Relaxed structures: P63/mmc La(0001) on Cmcm NiB(111)

8 cells of La(0001) on 6 of NiB(111), with [1-540] along [2-1-1]; the film is strained by +1.2% and −4.2% in the plane and +1.8% along its normal. The learned potential PET-MAD placed the film on the substrate, for up to three pairs of terminations. DFT then relaxed up to 6 Å on each side of the interface, with the rest of the substrate held and the rest of the film rigid, and the same atoms of each slab alone.

The interface (B72La32Ni72), relaxed in r2SCAN+rVV10:
176
Lattice="8.9371 4.0068 0 -5.7102 8.0137 0 0 0 34.56" pbc="T T F"
B 0.738 1.621 6.522
B -2.117 5.628 6.522
B 1.814 5.628 6.522
B 5.745 5.628 6.522
B -1.041 9.634 6.522
B 2.889 9.634 6.522
Ni 0.81 3.685 6.701
Ni 4.74 3.685 6.701
Ni -2.045 7.692 6.701
Ni 1.885 7.692 6.701
Ni 5.816 7.692 6.701
Ni 2.961 11.699 6.701
Ni -1.166 2.09 7.008
Ni 2.764 2.09 7.008
B -1.143 4.255 6.969
B 2.788 4.255 6.969
B 6.719 4.255 6.969
Ni -4.021 6.097 7.008
Ni -0.091 6.097 7.008
Ni 3.84 6.097 7.008
B -3.998 8.262 6.969
B -0.067 8.262 6.969
B 3.864 8.262 6.969
Ni 0.985 10.104 7.008
B -2.059 3.424 8.404
B 1.872 3.424 8.404
B 5.803 3.424 8.404
B -4.914 7.431 8.404
B -0.983 7.431 8.404
B 2.948 7.431 8.404
Ni 0.803 1.531 8.642
Ni -2.052 5.538 8.642
Ni 1.878 5.538 8.642
Ni 5.809 5.538 8.642
Ni -0.977 9.545 8.642
Ni 2.954 9.545 8.642
Ni -0.101 3.932 9.041
Ni 3.829 3.932 9.041
Ni 7.76 3.932 9.041
Ni -2.957 7.939 9.041
Ni 0.974 7.939 9.041
Ni 4.905 7.939 9.041
B -1.138 2.07 9.151
B 2.792 2.07 9.151
B -3.994 6.076 9.151
B -0.063 6.077 9.151
B 3.868 6.077 9.151
B 1.013 10.083 9.151
B 1.859 1.225 10.44
B -0.997 5.232 10.44
B 2.934 5.232 10.44
B 6.865 5.232 10.44
B 0.079 9.238 10.44
B 4.01 9.238 10.44
Ni -2.062 3.361 10.575
Ni 1.869 3.361 10.575
Ni 5.8 3.361 10.575
Ni -4.917 7.368 10.575
Ni -0.986 7.368 10.575
Ni 2.945 7.368 10.575
Ni -0.079 1.735 10.999
Ni 3.852 1.735 10.999
Ni -2.934 5.742 10.999
Ni 0.997 5.742 10.999
Ni 4.927 5.742 10.999
Ni 2.072 9.749 10.999
B -0.075 3.881 11.156
B 3.856 3.881 11.156
B 7.787 3.881 11.156
B -2.93 7.888 11.156
B 1.001 7.888 11.156
B 4.932 7.888 11.156
B -1.001 3.038 12.426
B 2.93 3.038 12.426
B -3.856 7.044 12.426
B 0.075 7.044 12.426
B 4.006 7.044 12.426
B 1.151 11.051 12.426
Ni 1.859 1.177 12.583
Ni -0.997 5.184 12.583
Ni 2.934 5.184 12.583
Ni 6.865 5.184 12.583
Ni 0.079 9.191 12.583
Ni 4.01 9.191 12.583
Ni 0.993 3.553 13.005
Ni 4.925 3.555 13
Ni -1.865 7.562 12.981
Ni 2.075 7.556 12.993
Ni 5.998 7.553 13.009
Ni 3.141 11.563 12.993
B -1.85 9.711 13.145
B 2.075 9.71 13.143
B -0.068 1.698 13.151
B -2.928 5.699 13.159
B 1.007 5.696 13.156
B 4.931 5.706 13.163
B 0.075 4.85 14.436
B 4.016 4.861 14.445
B 7.936 4.859 14.405
B -2.797 8.874 14.416
B 1.156 8.866 14.42
B 5.092 8.856 14.437
Ni 2.964 3.003 14.547
Ni 0.092 7.001 14.523
Ni -0.981 2.996 14.575
Ni -3.855 7.002 14.56
Ni 4.021 7.006 14.584
Ni 1.163 11.014 14.565
Ni 1.002 1.387 15.006
Ni -1.86 5.386 15.003
Ni 2.07 5.374 15.002
Ni 5.986 5.405 15.005
Ni -0.786 9.378 14.977
Ni 3.162 9.396 14.955
B -1.905 7.528 15.129
B 1 3.507 15.191
B 4.939 3.521 15.197
B 2.073 7.519 15.169
B 5.986 7.525 15.235
B 3.122 11.531 15.173
B 4.071 2.676 16.545
Ni 7.943 4.876 16.483
B -2.764 6.706 16.531
B 1.194 6.697 16.501
B 0.115 2.668 16.598
Ni 4.033 4.847 16.592
Ni 0.111 4.853 16.58
Ni -2.745 8.891 16.586
Ni 1.178 8.854 16.553
Ni 5.138 8.884 16.629
B 2.245 10.731 16.621
B 5.093 6.718 16.681
Ni -0.797 7.279 16.804
Ni -1.812 3.246 16.946
Ni 2.14 3.258 16.876
Ni -4.724 7.273 16.932
Ni 6.052 3.272 16.972
Ni 3.152 7.305 16.987
B 3.237 9.342 16.998
B -0.703 9.297 17.13
B -1.74 5.399 17.229
B 6.012 5.35 17.244
B 1.057 1.347 17.294
B 2.075 5.341 17.267
La 0.404 6.794 19.184
La -3.157 7.649 19.248
La 0.753 3.498 19.27
La 7.818 4.841 19.313
La 4.475 2.638 19.381
La 3.788 5.787 19.445
La 5.964 8.146 19.398
La 2.365 9.601 19.396
La -1.505 7.448 22.414
La 0.492 0.437 22.475
La 2.792 3.02 22.469
La -0.844 4.028 22.486
La 5.803 5.406 22.486
La 2.072 6.485 22.526
La 4.406 9.058 22.469
La 0.755 10.057 22.508
La 0.822 2.492 25.504
La 7.121 3.995 25.504
La 3.459 4.997 25.504
La -0.202 5.998 25.504
La -3.864 7 25.504
La 6.097 7.501 25.504
La 2.435 8.503 25.504
La -1.227 9.504 25.504
La -1.281 1.927 28.283
La 5.018 3.429 28.283
La 1.357 4.431 28.283
La -2.305 5.433 28.283
La 3.994 6.935 28.283
La 0.332 7.937 28.283
La -3.329 8.939 28.283
La 2.97 10.441 28.283

The strained slab of P63/mmc La(0001) alone (La32), relaxed in r2SCAN+rVV10:
32
Lattice="8.9371 4.0068 0 -5.7102 8.0137 0 0 0 22.4" pbc="T T F"
La 0.443 1.502 6.839
La 5.72 6.485 6.834
La 2.059 7.513 6.835
La -1.605 8.493 6.824
La 6.756 3.143 6.908
La 3.119 4.136 6.913
La -0.569 5.146 6.91
La -4.208 6.138 6.908
La 2.583 2.095 9.598
La -1.076 3.096 9.605
La 4.196 8.106 9.598
La 0.541 9.106 9.6
La 5.225 4.606 9.727
La 1.565 5.617 9.721
La -2.1 6.616 9.724
La 3.177 11.623 9.72
La 0.751 2.609 12.783
La 7.05 4.112 12.783
La 3.388 5.113 12.783
La -0.273 6.115 12.783
La -3.935 7.117 12.783
La 6.026 7.618 12.783
La 2.364 8.619 12.783
La -1.298 9.621 12.783
La 2.31 1.042 15.562
La -1.352 2.043 15.562
La 4.947 3.546 15.562
La 1.286 4.548 15.562
La -2.376 5.55 15.562
La 3.923 7.052 15.562
La 0.261 8.054 15.562
La 2.899 10.558 15.562
